Relaxed point defects in AlMgSi2CdN5 (P21)

Each is one defect in a periodic cell, named by the atoms that it adds and removes. Nearby atoms may have rearranged, and its site needn't be the most stable one. Unless it was free, the lattice is the bulk crystal's, which may come from another functional.

One Cd vacancy (Al16Cd15Mg16N80Si32, atomic moments summing to 1.4 μB), loosely relaxed in r2SCAN:
159
Lattice="6.4943 -10.2193 0.0844 6.4943 10.2193 0.0844 -1.4504 0 13.3169" pbc="T T T"
N 6.219 -5.781 0.936
N 3.502 -0.68 0.871
N 9.993 -0.675 0.947
N 3.488 4.436 0.851
N 6.216 4.443 0.947
N 10.004 4.43 0.948
N 6.216 9.543 0.938
Al 6.485 -7.655 0.954
Al 3.239 -2.544 0.955
Al 6.485 -2.53 0.976
Al 9.719 -2.535 1.032
N 6.205 -0.661 0.96
Al 3.256 2.565 0.966
Al 9.723 2.564 1.048
Al 6.501 7.671 0.971
Al 6.459 2.562 1.054
N 4.865 -3.351 1.533
N 4.835 1.77 1.539
N 4.858 6.868 1.513
N 11.362 1.752 1.617
Si 4.834 -5.091 1.737
Si 4.816 0.062 1.749
Si 4.819 5.122 1.702
Cd 1.613 -0.009 1.817
Si 11.322 0.011 1.819
Cd 8.101 -5.084 1.885
Cd 8.098 0.023 1.915
N 1.579 2.265 1.941
Cd 8.11 5.098 1.913
N 8.08 -2.838 2.056
N 8.09 2.27 2.063
N 8.081 7.359 2.052
N 4.786 -5.438 3.471
N 4.751 -0.316 3.47
N 4.741 4.899 3.454
Cd 4.969 -7.678 3.641
Cd 4.974 -2.553 3.64
N 11.26 -0.351 3.553
Si 1.713 2.602 3.64
Cd 4.976 7.614 3.649
Si 1.726 -2.571 3.709
Si 8.209 -2.511 3.792
Si 8.205 2.573 3.81
N 1.903 -0.842 3.91
N 8.407 -5.923 3.979
N 8.382 -0.796 4.01
N 8.427 4.299 3.993
N 3.073 -3.382 4.417
Si 3.342 -0.045 4.449
N 2.99 1.686 4.405
Si 3.344 -5.101 4.466
N 9.534 -3.372 4.513
Mg 0.062 -0.063 4.49
Si 9.82 0.016 4.549
N 9.574 1.732 4.49
Si 3.311 5.13 4.476
Mg 6.556 -5.128 4.578
Mg 6.509 0.1 4.554
Mg 6.537 4.94 4.565
N 6.897 -8.191 4.724
N 6.839 -3.061 4.721
N 6.835 2.117 4.724
N 6.839 7.117 4.725
N 3.57 -5.588 6.135
N 3.553 -0.465 6.128
N 3.565 4.646 6.127
N 10.059 -0.466 6.218
Mg 3.327 -2.606 6.311
Mg 3.403 2.534 6.265
Si 6.612 -7.673 6.4
Si 6.579 -2.551 6.386
Mg 9.821 -2.582 6.406
N -0.112 -0.829 6.402
Si 6.581 2.549 6.364
Mg 9.815 2.505 6.389
Si 6.583 7.639 6.391
N 6.387 -5.932 6.483
N 6.365 -0.809 6.466
N 6.375 4.296 6.517
N 5.184 -8.484 6.98
N 5.165 -3.375 6.99
N 5.166 1.735 7
N 5.154 6.852 6.999
Si 4.961 -5.121 7.092
Mg 1.717 -0.04 7.103
Si 4.957 0 7.093
Si 4.963 5.108 7.1
Mg 8.213 -5.149 7.189
Mg 8.194 -0.027 7.166
Si 11.458 -0.012 7.175
Mg 8.208 5.061 7.177
N 1.483 -3.029 7.271
N 1.519 2.09 7.258
N 7.971 -3.02 7.351
N 7.97 2.089 7.364
N 4.706 -5.611 8.762
N 4.701 -0.503 8.76
N 11.199 -0.497 8.847
N 4.7 4.616 8.768
Mg 4.985 -7.697 8.904
Mg 4.985 -2.584 8.906
Si 1.713 -2.538 8.939
Mg 4.99 2.53 8.909
Si 1.729 2.573 8.938
Mg 4.985 7.636 8.913
Si 8.201 -2.531 9.02
N 1.987 -0.82 8.988
Si 8.201 2.573 9.025
N 1.987 4.291 8.987
N 8.474 -0.815 9.06
N 8.48 4.29 9.074
N 3.138 -3.366 9.485
N 3.145 1.745 9.497
N 9.625 -3.364 9.568
N 9.632 1.744 9.567
Si 3.315 -5.089 9.69
Si 3.318 0.022 9.696
Si 3.314 5.133 9.695
Cd 6.576 -5.11 9.842
Cd 0.083 -0.004 9.766
Cd 6.571 0.004 9.849
Si 9.805 0.021 9.771
Cd 6.576 5.101 9.851
N 6.778 -7.982 10.006
N 6.769 -2.868 10.018
N 6.77 2.241 10.034
N 6.773 7.346 10.019
N 3.457 -5.4 11.43
N 3.459 -0.289 11.437
N 3.455 4.819 11.434
N 9.946 -0.296 11.512
Cd 3.43 -2.545 11.575
Cd 3.439 2.552 11.599
Si 6.709 -7.643 11.741
Cd 9.924 -2.554 11.66
Si 6.703 -2.526 11.749
Cd 9.916 2.56 11.655
Si 6.712 7.686 11.75
Si 6.703 2.577 11.769
N 0.183 -0.794 11.88
N 6.669 -5.903 11.952
N 6.668 -0.788 11.966
N 6.679 4.318 11.967
N 5.315 -8.337 12.529
Al 5.043 -5.095 12.504
Al 8.296 -5.098 12.521
N 1.543 -3.232 12.543
N 5.318 -3.221 12.548
Al 1.811 0.018 12.46
Al 5.04 0.025 12.533
Al 8.298 0.014 12.533
N 1.533 1.883 12.542
Al 5.048 5.113 12.512
Al 8.305 5.121 12.536
N 5.321 6.991 12.542
N 8.03 -3.23 12.624
Al 11.536 0.007 12.588
N 5.321 1.896 12.583
N 8.038 1.878 12.633

One Cd vacancy (Al16Cd15Mg16N80Si32, charge +2, atomic moments summing to 1.4 μB), loosely relaxed in r2SCAN:
159
Lattice="6.4943 -10.2193 0.0844 6.4943 10.2193 0.0844 -1.4504 0 13.3169" pbc="T T T"
Al 6.388 -7.624 0.901
N 6.193 -5.75 0.91
N 3.457 -0.686 0.891
N 9.97 -0.665 0.95
Al 6.853 2.749 0.891
N 3.479 4.425 0.876
N 6.213 4.448 0.947
N 9.99 4.444 0.943
N 6.179 9.539 0.914
Al 3.209 -2.562 0.951
Al 6.453 -2.486 0.988
Al 9.709 -2.524 1.031
N 6.137 -0.524 1.001
Al 3.007 2.626 1
Al 9.773 2.576 1.033
Al 6.477 7.676 0.959
N 4.844 -3.336 1.528
N 4.844 6.86 1.498
N 11.338 1.749 1.623
Si 4.824 -5.079 1.73
Si 4.811 5.123 1.728
Cd 1.53 -0.009 1.799
Si 11.306 0.011 1.816
Cd 8.06 -5.042 1.88
Si 4.713 -0.106 1.908
Cd 8.1 0.006 1.941
N 1.377 2.292 1.891
Cd 8.136 5.156 1.946
N 8.055 -2.805 2.06
N 8.156 2.266 2.07
N 8.06 7.371 2.051
N 3.997 1.6 2.344
N 4.797 -5.45 3.468
N 4.853 -0.558 3.547
Si 1.723 2.593 3.543
N 4.778 4.906 3.464
N 11.276 -0.347 3.554
N 3.315 1.586 3.594
Cd 4.985 7.604 3.642
Cd 5.043 -7.7 3.664
Cd 5.021 -2.73 3.687
Si 1.735 -2.565 3.709
Si 8.226 -2.516 3.805
Si 8.238 2.581 3.82
N 1.939 -0.833 3.888
N 8.461 -5.958 3.951
N 8.409 -0.801 4.022
N 8.43 4.297 3.994
N 3.061 -3.399 4.427
Si 3.42 -0.117 4.388
Si 3.352 -5.116 4.479
N 9.549 -3.389 4.506
Mg 0.092 -0.08 4.5
N 9.597 1.734 4.488
Si 3.348 5.114 4.472
Mg 6.601 -5.159 4.581
Mg 6.56 0.034 4.587
Si 9.843 0.014 4.561
Mg 6.554 4.985 4.573
N 7.038 -8.233 4.74
N 6.867 2.076 4.718
N 6.848 7.143 4.722
N 6.89 -3.096 4.753
N 3.586 -5.605 6.137
N 3.538 -0.326 6.096
N 3.578 4.623 6.128
N 10.069 -0.464 6.225
Mg 3.331 -2.591 6.311
Si 6.654 -7.681 6.393
Si 6.592 -2.563 6.402
Mg 9.829 -2.581 6.405
N -0.102 -0.832 6.405
Mg 3.404 2.548 6.367
Mg 9.843 2.495 6.401
Si 6.602 2.559 6.362
Si 6.59 7.643 6.393
N 6.409 -5.943 6.474
N 6.363 -0.818 6.482
N 6.392 4.299 6.505
N 5.22 -8.487 6.964
N 5.166 -3.376 6.985
N 5.184 1.76 6.994
N 5.161 6.848 6.994
Si 4.977 -5.129 7.087
Mg 1.705 -0.028 7.106
Si 4.972 0.026 7.091
Si 4.978 5.107 7.102
Mg 8.22 -5.134 7.194
Mg 8.205 -0.035 7.175
Si 11.474 -0.01 7.174
Mg 8.227 5.067 7.174
N 1.496 -3.022 7.263
N 1.549 2.095 7.27
N 7.982 2.086 7.346
N 7.982 -3.017 7.365
N 4.691 -0.489 8.748
N 4.718 -5.612 8.76
N 11.205 -0.488 8.846
N 4.703 4.62 8.772
Mg 5.011 -7.698 8.898
Mg 4.988 -2.579 8.901
Si 1.717 -2.529 8.931
Mg 5.007 2.541 8.915
Mg 4.987 7.644 8.91
Si 8.205 -2.524 9.031
N 1.991 -0.81 8.986
Si 1.741 2.586 8.95
Si 8.213 2.577 9.005
N 1.99 4.302 8.992
N 8.475 -0.809 9.068
N 8.483 4.293 9.071
N 3.142 -3.358 9.476
N 3.162 1.762 9.507
N 9.642 1.752 9.546
N 9.632 -3.353 9.577
Si 3.322 -5.082 9.68
Si 3.315 0.034 9.697
Si 3.315 5.147 9.695
Cd 6.58 -5.1 9.849
Cd 0.084 -0.002 9.763
Cd 6.568 -0.01 9.845
Si 9.808 0.029 9.765
Cd 6.587 5.118 9.835
N 6.806 -7.983 10.025
N 6.766 -2.854 10.027
N 6.778 2.235 10.014
N 6.777 7.354 10.013
N 3.453 -5.389 11.423
N 3.443 -0.274 11.447
N 3.445 4.827 11.441
N 9.929 -0.282 11.509
Cd 3.414 -2.543 11.556
Cd 3.406 2.581 11.593
Cd 9.914 2.573 11.613
Cd 9.906 -2.534 11.659
Si 6.719 2.584 11.724
Si 6.704 7.695 11.74
Si 6.708 -7.637 11.751
Si 6.689 -2.509 11.755
N 0.174 -0.786 11.882
N 6.671 -5.898 11.972
N 6.642 -0.77 11.987
N 6.659 4.313 11.977
N 5.301 -8.33 12.508
Al 5.033 -5.065 12.494
Al 8.292 -5.082 12.531
N 1.53 -3.226 12.537
Al 1.795 0.008 12.465
Al 5.013 0.035 12.528
Al 8.288 0.023 12.532
Al 5.03 5.149 12.483
Al 8.302 5.13 12.524
N 5.312 7.005 12.534
N 5.297 -3.179 12.564
N 8.013 -3.22 12.63
Al 11.518 0.014 12.571
N 1.54 1.88 12.61
N 5.307 1.907 12.574
N 8.028 1.895 12.626

One Cd vacancy (Al16Cd15Mg16N80Si32, charge +1, atomic moments summing to 2.1 μB), loosely relaxed in r2SCAN:
159
Lattice="6.4943 -10.2193 0.0844 6.4943 10.2193 0.0844 -1.4504 0 13.3169" pbc="T T T"
N 6.214 -5.781 0.938
N 3.505 -0.672 0.873
N 9.993 -0.674 0.948
N 3.494 4.437 0.853
N 6.217 4.446 0.941
N 10 4.433 0.942
N 6.214 9.551 0.946
Al 6.486 -7.652 0.958
Al 3.24 -2.538 0.951
Al 6.484 -2.535 0.973
Al 9.72 -2.538 1.03
N 6.208 -0.661 0.959
Al 3.244 2.573 0.974
Al 6.464 2.573 1.031
Al 9.731 2.571 1.026
Al 6.499 7.678 0.97
N 4.862 -3.351 1.535
N 4.844 1.772 1.549
N 4.86 6.87 1.52
N 11.354 1.762 1.624
Si 4.829 -5.092 1.734
Si 4.824 5.125 1.703
Cd 1.614 0.001 1.821
Si 4.821 0.049 1.754
Si 11.319 0.019 1.82
Cd 8.102 -5.088 1.88
Cd 8.101 0.008 1.905
Cd 8.109 5.128 1.884
N 1.577 2.267 1.951
N 8.088 2.27 2.046
N 8.079 -2.842 2.051
N 8.082 7.374 2.052
N 4.769 -5.446 3.471
N 4.76 -0.311 3.476
N 4.755 4.887 3.46
Cd 4.979 -7.682 3.645
Cd 4.964 -2.559 3.637
N 11.251 -0.32 3.562
Cd 4.966 7.631 3.645
Si 1.731 -2.548 3.705
Si 1.719 2.604 3.653
Si 8.243 2.609 3.747
Si 8.211 -2.53 3.784
N 1.912 -0.826 3.911
N 8.402 -5.917 3.977
N 8.388 -0.814 4
N 8.408 4.31 3.979
N 3.064 -3.379 4.417
N 3.006 1.705 4.416
Si 3.336 -5.094 4.466
N 9.538 -3.38 4.51
Mg 0.07 -0.051 4.492
Si 3.346 -0.026 4.455
N 9.524 1.727 4.504
Si 3.31 5.122 4.476
Mg 6.551 -5.128 4.575
Mg 6.521 -0.011 4.559
Si 9.809 -0.003 4.555
Mg 6.549 5.039 4.566
N 6.888 -8.182 4.724
N 6.835 -3.059 4.718
N 6.838 7.148 4.719
N 6.95 2.02 4.775
N 3.56 -5.588 6.13
N 3.557 -0.465 6.13
N 3.559 4.643 6.13
N 10.05 -0.467 6.22
Mg 3.325 -2.601 6.313
Mg 3.379 2.538 6.281
Si 6.604 -7.671 6.4
Si 6.578 -2.562 6.39
Mg 9.82 -2.592 6.407
N -0.117 -0.823 6.401
Mg 9.817 2.514 6.412
Si 6.587 2.555 6.429
Si 6.583 7.65 6.391
N 6.381 -5.93 6.479
N 6.369 -0.817 6.478
N 6.373 4.288 6.484
N 5.173 -8.483 6.975
N 5.16 -3.377 6.988
N 5.166 1.738 6.989
N 5.159 6.846 6.991
Si 4.956 -5.122 7.09
Mg 1.715 -0.039 7.102
Si 4.958 -0.009 7.094
Si 4.955 5.106 7.095
Mg 8.204 -5.147 7.19
Mg 8.197 -0.048 7.184
Si 11.455 -0.01 7.175
Mg 8.21 5.073 7.185
N 1.479 -3.028 7.267
N 1.508 2.089 7.26
N 7.971 -3.021 7.35
N 7.974 2.079 7.371
N 4.703 -5.616 8.758
N 4.702 -0.498 8.761
N 11.199 -0.496 8.844
N 4.703 4.607 8.759
Mg 4.991 -7.7 8.908
Mg 4.985 -2.586 8.907
Si 1.711 -2.537 8.937
Mg 4.981 2.522 8.922
Si 1.722 2.573 8.938
Mg 4.987 7.637 8.911
Si 8.202 -2.537 9.023
N 1.987 -0.821 8.985
Si 8.203 2.572 9.042
N 1.985 4.289 8.985
N 8.477 -0.821 9.07
N 8.477 4.287 9.07
N 3.137 -3.369 9.478
N 3.14 1.743 9.493
N 9.63 -3.368 9.562
N 9.633 1.741 9.566
Si 3.315 -5.091 9.688
Si 3.315 0.021 9.696
Si 3.315 5.13 9.689
Cd 6.572 -5.115 9.844
Cd 0.083 -0.006 9.767
Si 9.808 0.018 9.774
Cd 6.574 5.106 9.849
Cd 6.572 -0.006 9.854
N 6.779 -7.984 10.013
N 6.77 -2.872 10.018
N 6.766 2.236 10.031
N 6.773 7.348 10.018
N 3.457 -5.403 11.427
N 3.457 -0.29 11.436
N 3.457 4.817 11.429
N 9.95 -0.296 11.514
Cd 3.43 -2.549 11.569
Cd 3.432 2.553 11.594
Si 6.711 -7.643 11.747
Cd 9.925 -2.556 11.655
Si 6.704 -2.531 11.749
Cd 9.924 2.558 11.653
Si 6.711 7.687 11.749
Si 6.7 2.577 11.765
N 0.183 -0.794 11.881
N 6.671 -5.903 11.956
N 6.669 -0.793 11.968
N 6.677 4.318 11.962
N 5.317 -8.336 12.537
Al 5.042 -5.097 12.504
Al 8.299 -5.099 12.519
N 1.543 -3.23 12.542
N 5.317 -3.223 12.547
Al 1.81 0.016 12.458
Al 5.04 0.019 12.525
Al 8.301 0.009 12.53
Al 5.046 5.118 12.505
Al 8.306 5.124 12.528
N 5.321 6.994 12.544
N 8.033 -3.232 12.623
Al 11.538 0.008 12.591
N 1.536 1.882 12.554
N 5.318 1.892 12.581
N 8.037 1.875 12.625

One Cd vacancy (Al32Cd31Mg32N160Si64, charge -2), loosely relaxed in r2SCAN:
319
Lattice="12.9885 -10.2193 0.1688 -12.9885 -10.2193 -0.1688 1.4504 -10.2193 -13.3169" pbc="T T T"
N -8.039 -21.137 -12.619
N -1.546 -26.23 -12.537
N 1.171 -26.219 -12.458
N 4.95 -26.229 -12.457
Al -5.049 -22.986 -12.503
N -5.322 -21.127 -12.536
N -1.546 -21.117 -12.537
N 1.171 -21.115 -12.463
N 4.95 -21.125 -12.459
Al -8.269 -17.885 -12.479
N -5.32 -16.001 -12.539
N -1.538 -16.009 -12.538
N 1.176 -16.007 -12.461
N 4.953 -16.021 -12.455
N 1.178 -10.894 -12.455
Al 1.454 -28.097 -12.422
Al -1.815 -22.982 -12.445
Al 1.448 -22.992 -12.426
Al 4.688 -22.998 -12.364
N 7.67 -21.118 -12.378
N 11.449 -21.122 -12.369
Al -5.088 -17.884 -12.433
Al -1.817 -17.878 -12.439
Al 1.45 -17.882 -12.43
Al 4.688 -17.887 -12.366
N 7.67 -16.014 -12.374
Al -1.808 -12.772 -12.444
Al 1.455 -12.767 -12.424
Al 4.688 -12.77 -12.358
Al 7.94 -22.999 -12.344
Al 7.942 -17.888 -12.339
Al 11.179 -17.879 -12.276
N -6.683 -18.71 -12.018
N -0.187 -23.793 -11.88
N -0.177 -18.686 -11.881
N -0.176 -13.575 -11.877
N 6.313 -23.795 -11.823
N 6.313 -18.696 -11.79
N 6.313 -13.589 -11.792
Si -0.216 -25.532 -11.663
Si -6.713 -20.388 -11.741
Si -0.218 -20.424 -11.663
N 12.804 -18.684 -11.708
Si -6.714 -15.334 -11.717
Si -0.212 -15.315 -11.662
Si -0.21 -10.204 -11.662
Cd -3.435 -25.55 -11.568
Cd -9.91 -20.431 -11.643
Cd -3.447 -20.43 -11.563
Si 6.279 -20.44 -11.577
Cd -3.441 -15.344 -11.563
Si 6.281 -15.323 -11.578
Cd 3.072 -25.566 -11.474
Cd 3.062 -20.453 -11.486
N -9.966 -18.174 -11.518
Cd 3.065 -15.339 -11.486
N -3.456 -23.294 -11.426
Cd 9.555 -20.455 -11.396
N -3.443 -18.179 -11.423
N -3.453 -13.075 -11.433
N 3.031 -23.291 -11.347
N 3.04 -18.189 -11.348
N 9.531 -18.189 -11.259
N 3.036 -13.089 -11.347
N -6.776 -20.788 -10.03
N -6.782 -15.603 -10.025
N -0.284 -25.866 -9.931
N -0.278 -20.77 -9.933
N -0.263 -15.65 -9.93
N -0.277 -10.542 -9.93
Cd -0.088 -23.007 -9.762
N 6.215 -20.785 -9.848
Si -9.775 -17.877 -9.77
Cd -0.076 -17.892 -9.765
N 6.218 -15.668 -9.847
Cd -0.069 -12.781 -9.761
Cd 6.419 -23.075 -9.68
Si -3.327 -22.967 -9.684
Si -3.333 -17.874 -9.671
Cd 6.415 -17.906 -9.676
Si -3.318 -12.783 -9.685
Cd 6.414 -12.764 -9.679
Si 3.178 -22.986 -9.601
Si 3.184 -17.88 -9.606
Cd 12.904 -17.89 -9.594
N -9.633 -16.144 -9.556
Si 3.188 -12.762 -9.607
N -3.153 -21.246 -9.471
Si 9.674 -17.875 -9.518
N -3.113 -16.145 -9.487
N -3.136 -11.052 -9.473
N 3.353 -21.259 -9.395
N 3.365 -16.159 -9.396
N 3.368 -11.052 -9.398
N 9.852 -16.152 -9.309
N -8.501 -18.73 -9.093
N -1.994 -23.817 -8.984
N -1.962 -18.709 -8.997
Si -8.173 -15.338 -9.045
N -1.97 -13.599 -8.986
N 4.489 -23.823 -8.887
Si -1.717 -20.422 -8.939
Si 4.786 -20.443 -8.851
Mg -5.049 -20.342 -8.939
N 4.513 -18.723 -8.9
Mg -5.046 -15.537 -8.94
Si -1.705 -15.317 -8.937
N 4.513 -13.616 -8.905
Si -1.71 -10.215 -8.932
Si 4.801 -10.166 -8.876
Mg 1.518 -25.594 -8.823
Mg 1.505 -20.48 -8.821
N 11.001 -18.718 -8.814
Mg 1.518 -15.368 -8.821
Si 4.789 -15.325 -8.85
Si 11.275 -15.313 -8.765
N -4.692 -13.32 -8.755
Mg 1.534 -10.237 -8.83
N 1.778 -23.496 -8.68
Mg 7.998 -20.495 -8.74
N 1.795 -18.393 -8.677
N -4.682 -18.338 -8.747
Mg 8 -15.367 -8.738
N 1.797 -13.288 -8.68
N 1.772 -8.15 -8.693
N 8.286 -18.4 -8.591
N 8.282 -13.297 -8.597
N -1.48 -20.914 -7.268
Mg -8.121 -17.918 -7.308
N -7.966 -15.788 -7.35
N -1.471 -15.802 -7.265
N -1.476 -10.695 -7.262
N 5.013 -20.921 -7.178
N 5.017 -15.817 -7.181
Mg -8.208 -12.84 -7.182
N 5.024 -10.697 -7.194
Mg -1.721 -23.033 -7.096
Si -4.952 -17.9 -7.121
Mg -1.726 -17.933 -7.106
N 11.506 -15.804 -7.096
Si -4.954 -12.807 -7.097
Mg -1.709 -12.825 -7.096
Mg -1.709 -7.713 -7.094
Si 1.535 -23.009 -7.009
Si 1.538 -17.9 -7.006
Mg 4.78 -17.941 -7.009
N -5.156 -16.152 -6.959
Si 1.546 -12.783 -7.015
Mg 4.785 -12.802 -7.028
N -5.158 -11.053 -6.993
Si 1.549 -7.671 -7.023
N 1.332 -21.261 -6.903
Si 8.032 -17.904 -6.921
N 1.34 -16.153 -6.904
Si 8.028 -12.778 -6.938
N 1.344 -11.037 -6.91
N 1.331 -5.926 -6.901
N 7.829 -16.159 -6.823
N 7.826 -11.038 -6.844
N -6.361 -18.713 -6.48
N -6.376 -13.592 -6.477
N 0.11 -23.811 -6.404
N 0.116 -18.704 -6.404
Mg -9.806 -15.391 -6.406
Si -6.577 -15.34 -6.392
N 0.126 -13.594 -6.406
N 0.127 -8.483 -6.405
Mg -3.342 -20.471 -6.327
Si -0.09 -20.449 -6.305
N 6.612 -18.712 -6.317
Mg -3.332 -15.38 -6.318
Si -0.082 -15.34 -6.303
N 6.611 -13.599 -6.328
Mg -3.329 -10.273 -6.307
Si -0.077 -10.228 -6.309
Mg 3.167 -20.491 -6.219
Si 6.41 -20.461 -6.222
Mg 3.173 -15.372 -6.222
Si 6.408 -15.343 -6.223
N -10.062 -13.25 -6.213
Mg 3.194 -10.235 -6.249
Si 6.408 -10.229 -6.234
N -3.555 -18.355 -6.121
Mg 9.658 -15.371 -6.138
Si 12.901 -15.337 -6.136
N 2.938 -13.251 -6.054
N -3.553 -13.249 -6.132
N -3.559 -8.144 -6.133
N 2.954 -8.115 -6.069
N 2.933 -18.362 -6.045
N 9.421 -13.248 -5.97
N -6.836 -15.822 -4.712
N -6.834 -10.72 -4.717
N -0.342 -20.938 -4.633
Mg -6.552 -17.908 -4.596
N -0.337 -15.827 -4.631
N 6.155 -15.833 -4.552
Mg -6.553 -12.807 -4.573
N -0.338 -10.72 -4.637
N 6.157 -10.729 -4.556
N -0.343 -5.61 -4.633
Mg -0.061 -23.022 -4.492
Si -3.333 -17.866 -4.466
Mg -0.062 -17.914 -4.49
Si -9.829 -12.759 -4.547
Si -3.332 -12.759 -4.466
Mg -0.058 -12.805 -4.494
Si -3.334 -7.651 -4.464
Mg -0.055 -7.695 -4.495
Si 3.162 -17.871 -4.374
Mg 6.434 -17.919 -4.398
N -3.056 -16.148 -4.412
Si 3.165 -12.756 -4.389
Mg 6.434 -12.807 -4.416
N -3.059 -11.042 -4.414
Si 3.178 -7.646 -4.399
N 3.436 -21.262 -4.326
N 3.438 -16.154 -4.333
Si 9.654 -12.756 -4.305
N 3.44 -11.04 -4.346
N 9.93 -11.04 -4.255
N 3.438 -5.928 -4.33
N 9.929 -16.154 -4.248
N -8.405 -13.584 -3.993
N -1.908 -18.695 -3.908
N -1.906 -13.585 -3.914
N -1.906 -8.479 -3.919
N 4.586 -18.696 -3.823
Si -8.224 -15.308 -3.791
N 4.585 -13.591 -3.835
N 11.077 -13.588 -3.751
Si -8.223 -10.199 -3.786
N 4.592 -8.481 -3.832
Si -1.733 -20.418 -3.71
Si -1.729 -15.308 -3.708
Si -1.728 -10.202 -3.71
Si -1.732 -5.091 -3.709
Cd -4.962 -15.336 -3.641
Cd 1.536 -15.334 -3.552
Si 4.766 -15.314 -3.622
N -11.263 -13.092 -3.55
Cd -4.965 -10.224 -3.629
Cd 1.541 -10.223 -3.565
Si 4.77 -10.204 -3.634
Cd 1.535 -5.115 -3.561
Cd 1.532 -20.441 -3.547
N -4.766 -18.2 -3.464
Cd 8.024 -15.335 -3.466
N -4.763 -13.092 -3.464
Cd 8.025 -10.22 -3.478
N -4.762 -7.983 -3.462
N 1.726 -18.2 -3.382
N 1.73 -13.091 -3.392
N 1.737 -7.982 -3.397
N 8.224 -13.093 -3.306
N -1.59 -15.62 -1.966
N -8.083 -10.508 -2.048
N -1.589 -10.514 -1.968
N -1.586 -5.405 -1.969
N 4.907 -15.626 -1.885
Cd -8.108 -12.763 -1.901
N 4.907 -10.52 -1.89
N 4.905 -5.406 -1.881
Cd -1.616 -17.88 -1.822
Cd -1.618 -12.772 -1.823
N 11.398 -10.518 -1.8
Cd -1.612 -7.664 -1.825
Cd 4.882 -17.892 -1.701
Si -4.835 -12.752 -1.732
Si 1.664 -12.757 -1.658
Cd 4.882 -12.784 -1.74
Cd 11.378 -12.775 -1.658
Cd 4.884 -7.666 -1.749
Si -4.833 -7.644 -1.722
Si 1.671 -7.65 -1.663
Si 1.663 -17.865 -1.643
Si 8.161 -12.758 -1.572
N -11.356 -11.016 -1.606
Si 8.157 -7.648 -1.567
Si 1.667 -2.536 -1.648
N -4.865 -16.128 -1.521
N -4.868 -11.013 -1.519
N -4.858 -5.902 -1.525
N 1.627 -16.123 -1.443
N 1.631 -11.017 -1.447
N 8.128 -11.018 -1.36
N 1.633 -5.911 -1.445
Al -6.495 -15.324 -0.973
Al -9.728 -10.198 -1.012
Al 0.003 -20.431 -0.886
N 0.268 -18.556 -0.859
Al -3.239 -15.32 -0.95
Al 0.002 -15.321 -0.887
Al 3.259 -15.327 -0.857
N -6.22 -13.451 -0.939
N -3.507 -13.453 -0.859
N 0.274 -13.445 -0.863
Al -6.501 -10.196 -0.948
Al -3.241 -10.208 -0.947
Al 0.002 -10.213 -0.893
Al 3.261 -10.217 -0.871
N -6.208 -8.327 -0.92
N -3.495 -8.342 -0.86
N 0.282 -8.339 -0.865
Al -3.236 -5.101 -0.947
Al 0.004 -5.105 -0.891
Al 3.26 -5.106 -0.866
N 0.278 -3.23 -0.858
N 2.977 -18.556 -0.763
Al 6.493 -15.331 -0.792
N 2.986 -13.455 -0.783
N 6.776 -13.451 -0.781
Al 6.495 -10.219 -0.809
Al 9.752 -10.213 -0.782
N 2.994 -8.349 -0.781
N 6.769 -8.342 -0.772
N 2.991 -3.242 -0.775
N 9.489 -13.452 -0.694
N 9.483 -8.346 -0.689
